Relaxed structures: Fm-3m MgO(100) on P63/mmc SrIn2P2(0001)

5 cells of MgO(100) on 3 of SrIn2P2(0001), with [001] along [11-20]; the film is strained by +2.0% and −1.8% in the plane and +0.2% along its normal. The learned potential PET-MAD placed the film on the substrate, for up to three pairs of terminations. DFT then relaxed up to 6 Å on each side of the interface, with the rest of the substrate held and the rest of the film rigid, and the same atoms of each slab alone.

The interface (18 In, 45 Mg, 45 O, 18 P and 9 Sr atoms), relaxed in r2SCAN+rVV10:
135
Lattice="4.1076 0 0 -2.0538 10.6718 0 0 0 57.6" pbc="T T F"
In 2.053 1.188 6.866
In 0 4.745 6.866
In 2.053 8.302 6.866
P 0 2.374 8.078
P 2.054 5.932 8.078
P 0 9.489 8.078
Sr 0 0.002 10.005
Sr 2.054 3.559 10.005
Sr 0 7.116 10.005
P 2.054 1.186 11.988
P 0 4.743 11.988
P 2.054 8.3 11.988
In 0 2.372 13.123
In 2.054 5.929 13.123
In 0 9.486 13.123
In 0 2.372 15.902
In 2.054 5.929 15.902
In 0 9.486 15.902
P 2.054 1.186 17.036
P 0 4.743 17.036
P 2.054 8.3 17.036
Sr 0 0 18.982
Sr 2.054 3.557 18.982
Sr 0 7.114 18.982
P 0 2.372 20.928
P 2.054 5.929 20.928
P 0 9.486 20.928
In 2.054 1.186 22.063
In 0 4.743 22.063
In 2.054 8.3 22.063
In 2.054 1.186 24.842
In 0 4.743 24.842
In 2.054 8.3 24.842
P 0 2.372 25.976
P 2.054 5.929 25.976
P 0 9.486 25.976
Sr -0.003 7.083 27.883
Sr -0.002 0.021 27.954
Sr 2.051 3.566 27.959
P 2.05 8.302 29.632
P -0.004 4.718 29.992
P 2.048 1.185 30.112
In 2.049 6.047 31.02
In -0.004 9.271 31.033
In -0.007 2.392 31.075
O -0.012 2.328 33.338
Mg 2.041 2.309 33.835
Mg -0.013 4.538 33.85
Mg -0.013 0.094 33.878
O 2.041 4.395 33.919
Mg 2.041 6.62 33.908
Mg -0.013 8.698 33.898
O 2.04 0.242 33.952
O -0.013 6.581 33.981
O 2.041 8.726 33.997
O -0.014 0.245 36.012
Mg 2.04 0.185 35.998
O 2.04 2.321 35.966
O -0.013 4.394 35.999
Mg 2.04 4.448 35.985
Mg -0.013 6.591 36.024
Mg 2.04 8.715 36.029
Mg -0.013 2.32 36.105
O 2.04 6.567 36.05
O -0.014 8.734 36.057
Mg -0.014 0.176 38.127
O 2.04 0.2 38.126
O -0.014 2.318 38.137
Mg 2.04 2.318 38.141
O 2.04 4.435 38.123
Mg -0.014 4.459 38.124
O -0.014 6.575 38.132
Mg 2.04 6.58 38.123
Mg -0.014 8.723 38.125
O 2.04 8.729 38.135
O -0.014 0.182 40.23
Mg 2.039 0.182 40.23
Mg -0.014 2.316 40.23
O 2.039 2.316 40.23
O -0.014 4.451 40.23
Mg 2.039 4.451 40.23
Mg -0.014 6.585 40.23
O 2.039 6.585 40.23
O -0.014 8.72 40.23
Mg 2.039 8.72 40.23
Mg -0.014 0.182 42.328
O 2.039 0.182 42.328
O -0.014 2.316 42.328
Mg 2.039 2.316 42.328
Mg -0.014 4.451 42.328
O 2.039 4.451 42.328
O -0.014 6.585 42.328
Mg 2.039 6.585 42.328
Mg -0.014 8.72 42.328
O 2.039 8.72 42.328
O -0.014 0.182 44.425
Mg 2.039 0.182 44.425
Mg -0.014 2.316 44.425
O 2.039 2.316 44.425
O -0.014 4.451 44.425
Mg 2.039 4.451 44.425
Mg -0.014 6.585 44.425
O 2.039 6.585 44.425
O -0.014 8.72 44.425
Mg 2.039 8.72 44.425
Mg -0.015 0.181 46.525
O 2.038 0.181 46.507
O -0.016 2.315 46.507
Mg 2.039 2.315 46.525
Mg -0.015 4.449 46.525
O 2.038 4.449 46.507
O -0.016 6.584 46.507
Mg 2.039 6.584 46.525
Mg -0.015 8.718 46.525
O 2.038 8.718 46.507
O -0.016 0.179 48.6
Mg 2.038 0.181 48.619
Mg -0.016 2.316 48.619
O 2.038 2.314 48.6
O -0.016 4.448 48.6
Mg 2.038 4.45 48.619
Mg -0.016 6.584 48.619
O 2.037 6.582 48.6
O -0.016 8.717 48.6
Mg 2.038 8.719 48.619
Mg -0.015 0.179 50.706
O 2.038 0.179 50.723
O -0.015 2.313 50.723
Mg 2.039 2.313 50.706
Mg -0.015 4.448 50.706
O 2.038 4.447 50.723
O -0.015 6.582 50.723
Mg 2.038 6.582 50.706
Mg -0.015 8.716 50.706
O 2.038 8.716 50.723

The strained slab of Fm-3m MgO(100) alone (45 Mg and 45 O atoms), relaxed in r2SCAN+rVV10:
90
Lattice="4.1076 0 0 -2.0538 10.6718 0 0 0 30.24" pbc="T T F"
Mg -0.018 0.177 6.738
O 2.036 0.177 6.697
O -0.018 2.312 6.697
Mg 2.036 2.312 6.738
Mg -0.018 4.446 6.738
O 2.036 4.446 6.697
O -0.018 6.58 6.697
Mg 2.036 6.58 6.738
Mg -0.018 8.715 6.738
O 2.036 8.715 6.697
O -0.018 0.177 8.824
Mg 2.036 0.177 8.817
Mg -0.018 2.312 8.817
O 2.036 2.312 8.824
O -0.018 4.446 8.824
Mg 2.036 4.446 8.817
Mg -0.018 6.58 8.817
O 2.036 6.58 8.824
O -0.018 8.715 8.824
Mg 2.036 8.715 8.817
Mg -0.018 0.177 10.923
O 2.036 0.177 10.922
O -0.018 2.312 10.922
Mg 2.036 2.312 10.923
Mg -0.018 4.446 10.923
O 2.036 4.446 10.922
O -0.018 6.581 10.922
Mg 2.036 6.581 10.923
Mg -0.018 8.715 10.923
O 2.036 8.715 10.922
O -0.018 0.178 13.023
Mg 2.036 0.178 13.023
Mg -0.018 2.312 13.023
O 2.036 2.312 13.023
O -0.018 4.446 13.023
Mg 2.036 4.446 13.023
Mg -0.018 6.581 13.023
O 2.036 6.581 13.023
O -0.018 8.715 13.023
Mg 2.036 8.715 13.023
Mg -0.018 0.178 15.12
O 2.036 0.178 15.12
O -0.018 2.312 15.12
Mg 2.036 2.312 15.12
Mg -0.018 4.446 15.12
O 2.036 4.446 15.12
O -0.018 6.581 15.12
Mg 2.036 6.581 15.12
Mg -0.018 8.715 15.12
O 2.036 8.715 15.12
O -0.018 0.178 17.217
Mg 2.036 0.178 17.217
Mg -0.018 2.312 17.217
O 2.036 2.312 17.217
O -0.018 4.446 17.217
Mg 2.036 4.446 17.217
Mg -0.018 6.581 17.217
O 2.036 6.581 17.217
O -0.018 8.715 17.217
Mg 2.036 8.715 17.217
Mg -0.019 0.176 19.317
O 2.035 0.176 19.3
O -0.019 2.311 19.3
Mg 2.035 2.311 19.317
Mg -0.019 4.445 19.317
O 2.035 4.445 19.3
O -0.019 6.579 19.3
Mg 2.035 6.579 19.317
Mg -0.019 8.714 19.317
O 2.035 8.714 19.3
O -0.02 0.175 21.393
Mg 2.034 0.177 21.412
Mg -0.02 2.311 21.412
O 2.034 2.309 21.393
O -0.02 4.444 21.393
Mg 2.034 4.446 21.412
Mg -0.02 6.58 21.412
O 2.034 6.578 21.393
O -0.02 8.712 21.393
Mg 2.034 8.714 21.412
Mg -0.019 0.175 23.499
O 2.035 0.174 23.516
O -0.019 2.309 23.516
Mg 2.035 2.309 23.499
Mg -0.019 4.443 23.499
O 2.035 4.443 23.516
O -0.019 6.577 23.516
Mg 2.035 6.578 23.499
Mg -0.019 8.712 23.499
O 2.035 8.712 23.516
